Relaxed structures: P63/mmc MnSb(10-10) on R-3 Mo3Te4(01-12)

3 cells of MnSb(10-10) on 1 of Mo3Te4(01-12), with [1-21-3] along [01-1-1]; the film is strained by +2.3% and +0.2% in the plane and −1.4% along its normal. The learned potential PET-MAD placed the film on the substrate, for up to three pairs of terminations. DFT then relaxed up to 6 Å on each side of the interface, with the rest of the substrate held and the rest of the film rigid, and the same atoms of each slab alone.

The interface (24 Mn, 18 Mo, 24 Sb and 24 Te atoms), relaxed in r2SCAN+rVV10:
90
Lattice="7.114 0 0 0 10.2775 0 0 0 43.2" pbc="T T F"
Te 4.681 5.177 7.069
Te 1.058 3.728 7.485
Mo 2.378 5.965 8.334
Mo 3.391 3.673 8.939
Te 3.544 8.305 9.167
Te 0.067 7.066 9.365
Mo 4.612 5.83 9.757
Mo 1.057 4.535 10.13
Te 5.63 3.266 10.48
Te 2.058 1.901 10.582
Mo 2.364 6.667 11.011
Mo 3.274 4.236 11.59
Te 5.11 10.261 11.965
Te 4.77 6.458 12.413
Te 1.35 8.944 12.358
Te 0.995 5.133 12.818
Mo 2.823 0.89 13.161
Mo 3.759 8.74 13.78
Te 4.059 3.207 14.12
Te 0.491 1.862 14.21
Mo 5.045 0.648 14.63
Mo 1.45 9.63 14.986
Te 6.002 8.416 15.405
Te 2.434 7.071 15.495
Mo 2.735 1.537 15.836
Mo 3.671 9.388 16.454
Te 5.408 5.094 17.002
Te 1.644 3.843 17.171
Te 5.095 1.353 17.288
Te 1.375 10.276 17.64
Mo 3.1 6.018 18.1
Mo 3.957 3.573 18.767
Te 4.52 8.259 18.936
Te 0.786 7.116 19.191
Mo 5.294 5.678 19.685
Mo 1.617 4.513 19.801
Te 2.406 1.947 20.305
Te 6.103 3.12 20.468
Mo 3.097 6.74 20.704
Mo 3.729 4.207 21.402
Te 3.56 9.211 22.074
Te 1.306 5.512 22.259
Sb 5.136 6.104 22.764
Sb 0.265 9.442 23.154
Sb 2.815 2.363 23.371
Mn 5.157 3.437 24.198
Mn 5.015 8.473 24.239
Mn 0.315 6.906 24.349
Mn 0.369 1.625 24.415
Mn 2.807 4.991 24.375
Mn 2.62 10.075 24.425
Sb 5.083 0.751 25.417
Sb 0.337 4.223 25.498
Sb 2.73 7.556 25.517
Sb 3.944 4.158 26.698
Sb 6.206 7.645 26.692
Sb 1.53 0.722 26.765
Mn 3.913 1.602 27.859
Mn 1.53 3.321 27.852
Mn 6.272 5.039 27.87
Mn 3.883 6.723 27.886
Mn 1.51 8.433 27.865
Mn 6.247 10.177 27.866
Sb 6.263 2.46 29.044
Sb 1.521 5.886 29.044
Sb 3.892 9.312 29.044
Sb 2.707 2.46 30.218
Sb 5.078 5.886 30.218
Sb 0.335 9.312 30.218
Mn 0.335 1.604 31.392
Mn 5.078 3.317 31.392
Mn 2.707 5.029 31.392
Mn 0.335 6.742 31.392
Mn 5.078 8.455 31.392
Mn 2.707 10.168 31.392
Sb 5.078 0.747 32.567
Sb 0.335 4.173 32.567
Sb 2.707 7.599 32.567
Sb 1.521 0.747 33.741
Sb 3.892 4.173 33.741
Sb 6.263 7.599 33.741
Mn 3.892 1.604 34.915
Mn 1.521 3.317 34.915
Mn 6.263 5.029 34.915
Mn 3.892 6.742 34.915
Mn 1.521 8.455 34.915
Mn 6.263 10.168 34.915
Sb 6.263 2.46 36.089
Sb 1.521 5.886 36.089
Sb 3.892 9.312 36.089

The strained slab of P63/mmc MnSb(10-10) alone (24 Mn and 24 Sb atoms), relaxed in r2SCAN+rVV10:
48
Lattice="7.114 0 0 0 10.2775 0 0 0 25.92" pbc="T T F"
Sb 2.733 2.366 6.554
Sb 5.104 5.792 6.554
Sb 0.362 9.218 6.554
Mn 0.419 1.471 7.752
Mn 5.047 3.261 7.753
Mn 2.79 4.897 7.752
Mn 0.305 6.687 7.753
Mn 5.161 8.323 7.752
Mn 2.676 10.113 7.753
Sb 5.104 0.653 8.757
Sb 0.362 4.079 8.757
Sb 2.733 7.505 8.757
Sb 1.547 0.653 10.143
Sb 3.918 4.079 10.143
Sb 6.29 7.505 10.143
Mn 3.934 1.502 11.198
Mn 1.532 3.231 11.198
Mn 6.305 4.927 11.198
Mn 3.903 6.656 11.198
Mn 1.563 8.353 11.198
Mn 6.274 10.082 11.198
Sb 6.29 2.366 12.373
Sb 1.547 5.792 12.373
Sb 3.918 9.218 12.373
Sb 2.733 2.366 13.547
Sb 5.104 5.792 13.547
Sb 0.361 9.218 13.547
Mn 0.361 1.51 14.721
Mn 5.104 3.223 14.721
Mn 2.733 4.936 14.721
Mn 0.361 6.648 14.721
Mn 5.104 8.361 14.721
Mn 2.733 10.074 14.721
Sb 5.104 0.653 15.895
Sb 0.361 4.079 15.895
Sb 2.733 7.505 15.895
Sb 1.547 0.653 17.07
Sb 3.918 4.079 17.07
Sb 6.29 7.505 17.07
Mn 3.918 1.51 18.244
Mn 1.547 3.223 18.244
Mn 6.29 4.936 18.244
Mn 3.918 6.648 18.244
Mn 1.547 8.361 18.244
Mn 6.29 10.074 18.244
Sb 6.29 2.366 19.418
Sb 1.547 5.792 19.418
Sb 3.918 9.218 19.418
